Relaxed structures: Li2HfVO4

The amount of Ag in Li2HfVO4 was varied, by putting it in place of one Li atom in cells of 32 and 16 atoms. In each cell the atoms and the lattice relaxed.

Li2HfVO4 (P4/mmm), spin-polarized, relaxed in r2SCAN (VASP):
{"group": "P4/mmm", "cell": {"a": 4.267, "c": 4.101}, "sites": [["Hf", "1b", 0, 0, 0.5], ["Li", "2f", 0, 0.5, 0], ["O", "1a", 0, 0, 0], ["O", "1c", 0.5, 0.5, 0], ["O", "2e", 0, 0.5, 0.5], ["V", "1d", 0.5, 0.5, 0.5]]}

Ag substituting for Li in Li2HfVO4 (P4/mmm), 12.5% Ag, spin-polarized, relaxed in PBEsol (VASP):
{"group": "Immm", "cell": {"a": 8.213, "b": 8.549, "c": 8.554}, "sites": [["Ag", "2c", 0, 0, 0.5], ["Hf", "8m", 0.2489, 0.5, 0.2514], ["Li", "2a", 0, 0, 0], ["Li", "2b", 0, 0.5, 0.5], ["Li", "2d", 0, 0.5, 0], ["Li", "8l", 0, 0.2524, 0.2466], ["O", "4e", 0.2474, 0.5, 0.5], ["O", "4f", 0.2211, 0.5, 0], ["O", "4g", 0, 0.2491, 0], ["O", "4h", 0, 0.2653, 0.5], ["O", "4i", 0, 0, 0.2257], ["O", "4j", 0, 0.5, 0.2548], ["O", "8k", 0.25, 0.25, 0.25], ["V", "8n", 0.2462, 0.2474, 0]]}

Ag substituting for Li in Li2HfVO4 (P4/mmm), 25% Ag, spin-polarized, relaxed in PBEsol (VASP):
16
Lattice="4.3053 0 4.1588 0 4.3158 4.1588 -4.3053 0 4.1588" pbc="T T T"
O -2.153 0 2.079
Hf 0 0 2.079
O 2.153 0 2.079
O 0 2.158 2.29
Li -2.153 0 4.159
Li 2.153 0 4.159
O 0 0.152 4.159
O -2.045 2.158 4.159
Li 0 2.158 4.159
O 2.045 2.158 4.159
O 0 4.164 4.159
O 0 2.158 6.027
Hf 0 0 6.238
V -2.153 2.158 6.238
V 2.153 2.158 6.238
Ag 0 2.158 8.318

Ag substituting for Li in Li2HfVO4 (P4/mmm), 25% Ag, spin-polarized, relaxed in r2SCAN (VASP):
16
Lattice="4.3342 0 4.1856 0 4.3474 4.1856 -4.3342 0 4.1856" pbc="T T T"
O -2.167 0 2.093
Hf 0 0 2.093
O 2.167 0 2.093
O 0 2.174 2.296
Li -2.167 0 4.186
Li 2.167 0 4.186
O 0 0.15 4.186
O -2.064 2.174 4.186
Li 0 2.174 4.186
O 2.064 2.174 4.186
O 0 4.197 4.186
O 0 2.174 6.075
Hf 0 0 6.278
V -2.167 2.174 6.278
V 2.167 2.174 6.278
Ag 0 2.174 8.371
